Relaxed surfaces of BaNiO3 (P63cm)

Miller indices refer to the conventional cell with roughly a = 9.8 Å, c = 4.8 Å. A slab's termination, or an adsorbate's site, needn't be the most stable one. Unless it was free, the lattice is the bulk crystal's, which may come from another functional.

A (11-20) slab (18 Ba, 18 Ni and 54 O atoms), relaxed in r2SCAN:
90
Lattice="4.7925 0 0 0 16.9505 0 0 0 28.8511" pbc="T T F"
O 3.732 0 8.093
Ba 3.563 2.826 8.107
O 3.439 5.65 8.093
Ba 3.531 8.475 8.11
O 3.439 11.3 8.093
Ba 3.563 14.125 8.107
O 1.343 1.266 8.812
O 1.037 4.384 8.811
O 1.039 6.916 8.811
O 1.039 10.034 8.811
O 1.037 12.567 8.811
O 1.343 15.684 8.812
Ni 0.148 0 9.494
Ni 2.531 0 9.5
Ni 2.232 5.649 9.494
Ni 4.642 5.651 9.498
Ni 2.232 11.301 9.494
Ni 4.642 11.3 9.498
O 3.74 1.251 10.224
O 3.435 4.398 10.224
O 3.434 6.901 10.225
O 3.434 10.049 10.225
O 3.435 12.553 10.224
O 3.74 15.699 10.224
O 1.339 0 10.956
O 1.041 5.65 10.956
O 1.041 11.301 10.956
Ba 1.153 2.827 11.199
Ba 1.158 8.475 11.195
Ba 1.153 14.123 11.199
Ba 3.547 0 12.775
Ba 3.555 5.649 12.772
Ba 3.555 11.302 12.772
O 3.421 2.825 12.989
O 3.757 8.475 12.99
O 3.421 14.126 12.989
O 1.023 1.582 13.715
O 1.023 4.069 13.716
O 1.363 7.232 13.715
O 1.363 9.718 13.715
O 1.023 12.882 13.716
O 1.023 15.369 13.715
Ni 2.224 2.825 14.426
Ni 4.621 2.825 14.426
Ni 0.161 8.475 14.426
Ni 2.557 8.475 14.426
Ni 2.224 14.126 14.426
Ni 4.621 14.126 14.426
O 3.42 1.582 15.136
O 3.42 4.069 15.136
O 3.759 7.232 15.136
O 3.759 9.718 15.136
O 3.42 12.882 15.136
O 3.42 15.369 15.136
O 1.025 2.825 15.862
O 1.361 8.475 15.861
O 1.025 14.126 15.862
Ba 1.15 0 16.076
Ba 1.159 5.649 16.079
Ba 1.159 11.302 16.079
Ba 3.55 2.827 17.652
Ba 3.555 8.475 17.656
Ba 3.55 14.123 17.652
O 3.735 0 17.895
O 3.437 5.65 17.895
O 3.437 11.301 17.895
O 1.344 1.251 18.627
O 1.039 4.398 18.627
O 1.038 6.901 18.626
O 1.038 10.049 18.626
O 1.039 12.553 18.627
O 1.344 15.699 18.627
Ni 0.135 0 19.351
Ni 2.544 0 19.357
Ni 4.629 5.649 19.357
Ni 2.246 5.651 19.353
Ni 2.246 11.3 19.353
Ni 4.629 11.301 19.357
O 3.74 1.266 20.039
O 3.434 4.384 20.04
O 3.435 6.916 20.04
O 3.435 10.034 20.04
O 3.434 12.567 20.04
O 3.74 15.684 20.039
Ba 1.167 2.826 20.744
Ba 1.135 8.475 20.741
Ba 1.167 14.125 20.744
O 1.336 0 20.758
O 1.043 5.65 20.758
O 1.043 11.3 20.758

A (21-30) slab (24 Ba, 24 Ni and 72 O atoms), relaxed in r2SCAN with the first 58 atoms held:
120
Lattice="4.7925 0 0 0 25.8924 0 0 0 30.3615" pbc="T T F"
O 3.775 1.579 12.172
O 3.414 11.863 12.382
Ni 2.218 7.398 12.511
Ni 4.615 7.398 12.511
Ba 1.16 16.027 12.513
Ba 3.556 24.657 12.51
O 1.379 2.933 12.641
O 1.018 13.217 12.851
O 3.414 8.752 12.981
O 1.379 0.495 13.11
O 3.414 21.922 13.239
O 3.414 6.314 13.45
Ni 0.177 1.849 13.579
Ni 2.573 1.849 13.579
Ba 1.16 10.48 13.577
Ba 3.556 19.112 13.582
O 1.018 23.277 13.709
O 1.018 7.669 13.919
O 3.775 3.204 14.048
O 1.018 20.839 14.177
O 3.414 16.375 14.307
O 3.775 0.766 14.517
Ba 1.16 4.934 14.648
Ba 3.556 13.565 14.645
Ni 2.218 22.193 14.647
Ni 4.615 22.193 14.647
O 1.018 17.729 14.776
O 1.379 2.12 14.986
O 3.414 23.548 15.116
O 1.018 15.29 15.246
O 3.775 10.826 15.375
O 3.414 21.11 15.586
Ba 3.556 8.012 15.714
Ni 2.218 16.645 15.715
Ni 4.615 16.645 15.715
Ba 1.16 25.274 15.716
O 1.379 12.18 15.844
O 1.018 22.464 16.055
O 3.414 18 16.184
O 1.379 9.743 16.313
O 3.414 5.277 16.442
O 3.414 15.561 16.653
Ba 3.556 2.466 16.785
Ni 0.177 11.097 16.782
Ni 2.573 11.097 16.782
Ba 1.16 19.727 16.78
O 1.018 6.632 16.912
O 1.018 16.916 17.122
O 3.775 12.451 17.251
O 1.018 4.194 17.381
O 3.414 25.622 17.51
O 3.775 10.013 17.721
Ba 3.556 22.812 17.849
Ni 2.218 5.548 17.85
Ni 4.615 5.548 17.85
Ba 1.16 14.182 17.851
O 1.018 1.083 17.979
O 1.379 11.368 18.19
O 3.52 23.618 8.027
Ba 3.556 20.975 8.456
O 1.124 24.987 8.458
O 1.122 22.571 8.935
O 3.726 18.167 8.976
O 1.336 19.539 9.448
Ni 2.325 23.938 9.353
Ni 4.714 23.939 9.353
Ba 3.588 15.475 9.474
O 3.518 25.346 9.847
O 1.336 17.054 9.91
O 3.419 12.651 10.039
Ba 1.138 0.802 10.325
O 3.52 22.845 10.347
Ni 0.141 18.436 10.351
Ni 2.524 18.436 10.358
O 1.016 14.02 10.495
Ba 3.524 9.966 10.567
O 3.733 19.786 10.835
O 1.123 24.257 10.828
O 1.019 11.536 10.992
O 3.417 7.133 11.128
O 3.732 17.338 11.308
Ni 2.211 12.934 11.413
Ni 4.622 12.934 11.417
Ba 1.151 21.555 11.487
O 1.017 8.492 11.597
Ba 3.54 4.458 11.679
O 1.333 18.711 11.786
O 3.415 14.29 11.873
O 1.018 6.01 12.069
O 3.415 6.937 18.293
O 1.018 24.549 18.489
O 3.729 20.128 18.576
Ba 1.143 8.489 18.683
O 3.414 4.454 18.764
Ni 2.226 0.013 18.944
Ni 4.607 0.012 18.949
Ba 3.547 17.283 18.875
O 1.336 21.5 19.054
O 1.021 5.813 19.233
O 3.415 1.41 19.369
O 3.519 14.581 19.533
O 1.336 19.053 19.527
Ba 1.128 2.98 19.795
O 3.412 24.819 19.867
Ba 3.534 12.144 20.036
O 1.124 15.994 20.015
Ni 0.127 20.402 20.004
Ni 2.537 20.403 20.01
O 1.023 0.296 20.323
O 1.122 13.493 20.515
O 3.732 21.785 20.451
O 3.733 19.299 20.913
Ba 1.191 23.364 20.887
Ni 2.318 14.899 21.009
Ni 4.721 14.901 21.008
O 3.518 16.268 21.426
O 1.329 20.671 21.385
O 3.52 13.852 21.904
Ba 1.16 17.864 21.906
O 1.123 15.221 22.335
